Relaxed surfaces of AuAgIn2S4 (I-42m)

Miller indices refer to the conventional cell with roughly a = 5.7 Å, c = 12.0 Å. A slab's termination, or an adsorbate's site, needn't be the most stable one. Unless it was free, the lattice is the bulk crystal's, which may come from another functional.

A (001) slab (3 Ag, 3 Au, 6 In and 12 S atoms), relaxed in r2SCAN+rVV10 with the first 14 atoms held:
24
Lattice="5.6764 0 0 0 5.6764 0 0 0 32.2594" pbc="T T F"
S 4.245 1.432 11.64
S 1.432 4.245 11.64
Ag 0 0 13.153
Au 2.838 2.838 13.153
S 1.432 1.432 14.666
S 4.245 4.245 14.666
In 2.838 0 16.13
In 0 2.838 16.13
S 4.27 1.406 17.593
S 1.406 4.27 17.593
Au 0 0 19.106
Ag 2.838 2.838 19.106
S 1.406 1.406 20.62
S 4.27 4.27 20.62
Au 0 0 8.458
S 1.618 1.618 8.642
S 4.058 4.058 8.642
In 2.838 0 10.152
In 0 2.838 10.152
In 2.838 0 22.1
In 0 2.838 22.1
S 4.042 1.635 23.584
S 1.635 4.042 23.584
Ag 0 0 23.903

A (103) slab (8 Ag, 8 Au, 16 In and 32 S atoms), relaxed in r2SCAN+rVV10 with the first 22 atoms held:
64
Lattice="5.6764 0 0 0 20.7785 0 0 0 27.4104" pbc="T T F"
S 4.245 1.371 11.659
S 1.406 11.76 11.659
Ag 0 3.411 12.079
Ag 2.838 13.8 12.079
S 4.245 5.452 12.499
S 1.406 15.841 12.499
In 0 7.443 12.892
In 2.838 17.832 12.892
S 4.27 9.455 13.271
S 1.432 19.844 13.271
Au 2.838 1.085 13.705
Au 0 11.474 13.705
S 1.432 3.105 14.14
S 4.27 13.494 14.14
In 2.838 5.117 14.518
In 0 15.506 14.518
S 1.406 7.108 14.912
S 4.245 17.497 14.912
Ag 2.838 9.148 15.331
Ag 0 19.538 15.331
S 4.245 0.8 15.751
S 1.406 11.189 15.751
S 4.067 2.255 7.59
S 1.396 12.321 7.7
S 1.406 16.404 7.916
S 4.226 6.252 7.966
Au 5.646 0.734 8.258
In 5.275 4.197 8.642
In 2.428 14.277 8.592
S 4.101 10.116 9.159
Ag 2.865 17.823 9.214
S 1.596 20.271 9.306
Ag 5.436 8.032 9.355
In 5.593 12.01 9.602
In 2.754 1.689 9.674
S 1.545 3.825 10.069
S 4.388 14.172 10.074
Au 3.696 5.872 10.237
Au 0.83 16.058 10.197
S 1.58 7.645 10.992
S 4.45 18.028 11.008
In 2.841 9.794 11.227
In 5.668 20.15 11.284
In 2.83 13.188 16.127
In 0.002 2.765 16.183
S 4.419 4.915 16.418
S 1.611 15.31 16.403
Au 0.857 6.687 17.173
Au 3.668 17.281 17.213
S 4.383 8.735 17.342
S 1.549 19.166 17.336
In 5.592 10.871 17.736
In 2.755 0.55 17.808
Ag 2.598 4.527 18.055
S 4.434 13.067 18.105
Ag 0.027 15.515 18.197
S 1.263 2.444 18.251
In 2.437 8.362 18.768
In 5.266 19.061 18.819
Au 2.808 11.826 19.152
S 1.388 6.308 19.444
S 4.244 16.934 19.495
S 4.234 0.238 19.71
S 1.229 10.304 19.821

A (001) slab (3 Ag, 3 Au, 6 In and 12 S atoms), relaxed in r2SCAN+rVV10 with the first 12 atoms held:
24
Lattice="5.6764 0 0 0 5.6764 0 0 0 30.7461" pbc="T T F"
Ag 0 0 11.64
Au 2.838 2.838 11.64
S 1.432 1.432 13.153
S 4.245 4.245 13.153
In 2.838 0 14.616
In 0 2.838 14.616
S 4.27 1.406 16.08
S 1.406 4.27 16.08
Au 0 0 17.593
Ag 2.838 2.838 17.593
S 1.406 1.406 19.106
S 4.27 4.27 19.106
S 1.398 1.398 7.297
S 4.278 4.278 7.297
In 2.838 0 8.66
In 0 2.838 8.66
S 4.243 1.433 10.234
S 1.433 4.243 10.234
In 2.838 0 20.558
In 0 2.838 20.558
S 4.437 1.239 22.166
S 1.239 4.437 22.166
Au 2.838 2.838 22.453
Ag 0 0 23.969

A (105) slab (5 Ag, 5 Au, 10 In and 20 S atoms), relaxed in r2SCAN+rVV10 with the first 17 atoms held:
40
Lattice="5.6764 0 0 -2.8382 15.389 0 0 0 26.7238" pbc="T T F"
In 2.838 13.923 11.043
S -1.432 9.443 11.335
Au 2.838 4.92 11.592
S 4.245 0.397 11.848
In 0 11.306 12.141
S 1.432 6.802 12.443
Ag 0 2.303 12.69
S -1.406 13.192 12.936
In 2.838 8.689 13.239
S 4.245 4.209 13.531
Au 0 15.075 13.788
S 1.406 10.552 14.044
In 0 6.072 14.337
S 1.432 1.568 14.639
Ag 2.838 12.457 14.886
S -1.406 7.958 15.132
In 2.838 3.454 15.434
S 3.875 2.173 8.121
Au 5.507 0.59 8.43
S -1.387 14.478 9.068
S 3.764 5.953 9.35
In 4.836 3.855 9.709
In 2.648 1.054 10.006
S 1.04 12.377 10.072
Au 2.641 10.804 10.451
S 1.319 3.123 10.708
Ag -0.409 6.964 10.896
S 1.344 14.305 15.749
S 1.27 5.181 16.251
In -0.051 0.807 16.513
Ag 2.448 7.322 16.664
S -1.396 11.617 16.78
S 4.44 2.88 17.267
Au 0.082 9.884 17.298
In -0.079 13.596 17.73
Ag 2.776 1.499 18.175
In 2.393 11.069 18.335
S 1.707 8.738 18.496
S -1.73 15.277 18.532
S 1.377 12.876 19.536

A (102) slab (6 Ag, 6 Au, 12 In and 24 S atoms), relaxed in r2SCAN+rVV10 with the first 16 atoms held:
48
Lattice="5.6764 0 0 0 16.4512 0 0 0 24.7233" pbc="T T F"
Ag 0 0.391 11.335
S 4.245 2.475 11.343
In 0 4.504 11.335
S 4.27 6.551 11.308
Au 0 8.617 11.335
In 0 12.73 11.335
S 4.245 14.759 11.327
S 4.27 10.683 11.361
S 1.432 0.498 13.415
In 2.838 2.546 13.389
S 1.406 4.575 13.381
Ag 2.838 6.658 13.389
S 1.406 8.742 13.397
In 2.838 10.771 13.389
S 1.432 12.818 13.362
Au 2.838 14.884 13.389
S 4.318 2.305 6.752
S 4.374 10.416 6.919
S 4.063 14.879 7.188
S 4.3 6.624 7.342
Au 4.654 12.647 7.396
Ag 5.34 4.388 7.699
In 5.383 0.41 7.839
In 5.357 8.673 8.225
Au 3.732 2.379 9.035
Ag 3.011 10.867 9.038
S 1.284 12.702 9.235
S 1.604 0.418 9.345
In 2.814 6.368 9.278
In 2.761 14.65 9.308
S 1.536 4.286 9.399
S 1.749 8.61 9.498
S 4.588 14.89 15.225
S 4.374 2.764 15.325
In 5.652 0.681 15.445
S 4.442 6.631 15.379
In 5.599 8.851 15.415
S 4.122 10.799 15.489
Au 0.894 4.671 15.689
Ag 0.173 12.633 15.686
In 2.519 14.827 16.499
In 2.545 6.639 16.884
Ag 2.502 2.662 17.024
Au 1.816 10.854 17.327
S 1.462 0.425 17.381
S 1.225 8.622 17.536
S 1.535 13.085 17.804
S 1.479 4.744 17.971
